Relaxed surfaces of Ni5Pt3 (P2/m)

Miller indices refer to the conventional cell with roughly a = 4.4 Å, b = 2.7 Å, c = 8.7 Å, beta = 77.8°. A slab's termination, or an adsorbate's site, needn't be the most stable one. Unless it was free, the lattice is the bulk crystal's, which may come from another functional.

A (001) slab (Ni5Pt3, net moment 4.8 μB), relaxed in RPBE with the first 4 atoms held:
8
Lattice="2.7042 0 0 0 4.5259 0 0 0 20.6225" pbc="T T F"
Pt 1.352 0.745 5.86
Ni 0 3.007 5.924
Ni 0 0 7.954
Ni 1.352 2.263 7.954
Ni 0 1.538 10.011
Pt 1.352 3.78 10.023
Pt 1.352 0.94 12.245
Ni 0 3.172 12.212

A (001) slab with H added as an adsorbate (HNi20Pt12, net moment 18.5 μB), relaxed in RPBE with the first 16 atoms held:
33
Lattice="5.4084 4.5259 0 -5.4084 4.5259 0 0 0 20.6225" pbc="T T F"
Ni -2.704 3.007 5.924
Ni 0 3.007 5.924
Ni 2.704 3.007 5.924
Pt -4.056 5.271 5.86
Pt -1.352 5.271 5.86
Pt 1.352 5.271 5.86
Pt 4.056 5.271 5.86
Ni 0 7.533 5.924
Ni 0 0 7.954
Ni -1.352 2.263 7.954
Ni 1.352 2.263 7.954
Ni -2.704 4.526 7.954
Ni 0 4.526 7.954
Ni 2.704 4.526 7.954
Ni -1.352 6.789 7.954
Ni 1.352 6.789 7.954
Ni 0 1.536 10.009
Pt -4.056 3.789 10.031
Pt -1.349 3.775 10.024
Pt 1.352 3.779 10.018
Pt 4.053 3.775 10.024
Ni -2.705 6.062 10.009
Ni 0 6.065 10.003
Ni 2.704 6.065 10.003
Ni -2.697 3.169 12.207
Ni -0.002 3.179 12.233
Ni 2.706 3.179 12.233
Pt -1.337 5.454 12.23
Pt 1.352 5.488 12.228
Pt 4.041 5.454 12.23
Ni -0.007 7.695 12.207
Pt -4.056 5.433 12.284
H 1.352 2.409 13.164

A (001) slab with H added as an adsorbate (HNi20Pt12, net moment 18.4 μB), relaxed in RPBE with the first 16 atoms held:
33
Lattice="5.4084 4.5259 0 -5.4084 4.5259 0 0 0 20.6225" pbc="T T F"
Ni -2.704 3.007 5.924
Ni 0 3.007 5.924
Ni 2.704 3.007 5.924
Pt -4.056 5.271 5.86
Pt -1.352 5.271 5.86
Pt 1.352 5.271 5.86
Pt 4.056 5.271 5.86
Ni 0 7.533 5.924
Ni 0 0 7.954
Ni -1.352 2.263 7.954
Ni 1.352 2.263 7.954
Ni -2.704 4.526 7.954
Ni 0 4.526 7.954
Ni 2.704 4.526 7.954
Ni -1.352 6.789 7.954
Ni 1.352 6.789 7.954
Ni 0 1.531 10.023
Pt -4.057 3.78 10.023
Pt -1.353 3.775 10.017
Pt 1.353 3.775 10.017
Pt 4.057 3.78 10.023
Ni -2.707 6.059 10.01
Ni 0 6.064 10.006
Ni 2.707 6.059 10.01
Ni -2.688 3.154 12.199
Ni 0 3.172 12.204
Ni 2.688 3.154 12.199
Pt -1.35 5.457 12.229
Pt 1.35 5.457 12.229
Ni 0 7.667 12.226
Pt -4.025 5.458 12.295
Pt 4.025 5.458 12.295
H 0 0.188 13.192

A (001) slab with H added as an adsorbate (HNi20Pt12, net moment 18.3 μB), relaxed in RPBE with the first 16 atoms held:
33
Lattice="5.4084 4.5259 0 -5.4084 4.5259 0 0 0 20.6225" pbc="T T F"
Ni -2.704 3.007 5.924
Ni 0 3.007 5.924
Ni 2.704 3.007 5.924
Pt -4.056 5.271 5.86
Pt -1.352 5.271 5.86
Pt 1.352 5.271 5.86
Pt 4.056 5.271 5.86
Ni 0 7.533 5.924
Ni 0 0 7.954
Ni -1.352 2.263 7.954
Ni 1.352 2.263 7.954
Ni -2.704 4.526 7.954
Ni 0 4.526 7.954
Ni 2.704 4.526 7.954
Ni -1.352 6.789 7.954
Ni 1.352 6.789 7.954
Ni 0.002 1.533 10.011
Pt -4.056 3.78 10.014
Pt -1.356 3.773 10.025
Pt 1.352 3.773 10.019
Pt 4.06 3.773 10.025
Ni -2.706 6.059 10.011
Ni 0.001 6.06 10.006
Ni 2.703 6.06 10.006
Ni -2.716 3.153 12.237
Ni 0 3.16 12.205
Ni 2.705 3.16 12.205
Pt 1.352 5.427 12.239
Pt -1.338 5.47 12.228
Pt 4.042 5.47 12.228
Ni 0.012 7.679 12.237
Pt -4.056 5.475 12.301
H -4.056 3.922 13.131

A (001) slab with O added as an adsorbate (Ni20OPt12, net moment 18.4 μB), relaxed in RPBE with the first 16 atoms held:
33
Lattice="5.4084 4.5259 0 -5.4084 4.5259 0 0 0 20.6225" pbc="T T F"
Ni -2.704 3.007 5.924
Ni 0 3.007 5.924
Ni 2.704 3.007 5.924
Pt -4.056 5.271 5.86
Pt -1.352 5.271 5.86
Pt 1.352 5.271 5.86
Pt 4.056 5.271 5.86
Ni 0 7.533 5.924
Ni 0 0 7.954
Ni -1.352 2.263 7.954
Ni 1.352 2.263 7.954
Ni -2.704 4.526 7.954
Ni 0 4.526 7.954
Ni 2.704 4.526 7.954
Ni -1.352 6.789 7.954
Ni 1.352 6.789 7.954
Ni 0.002 1.541 9.998
Pt -1.341 3.776 10.041
Pt 1.352 3.787 10.02
Pt 4.045 3.776 10.041
Ni -2.706 6.067 9.998
Ni 0.001 6.079 9.983
Ni 2.703 6.079 9.983
Pt -4.056 3.809 10.051
Ni -2.683 3.21 12.216
Pt -1.317 5.487 12.21
Pt 4.021 5.487 12.21
Pt 1.352 5.567 12.202
Ni -0.021 7.736 12.216
Ni -0.004 3.225 12.314
Ni 2.708 3.225 12.314
Pt -4.056 5.4 12.289
O 1.352 2.571 13.412
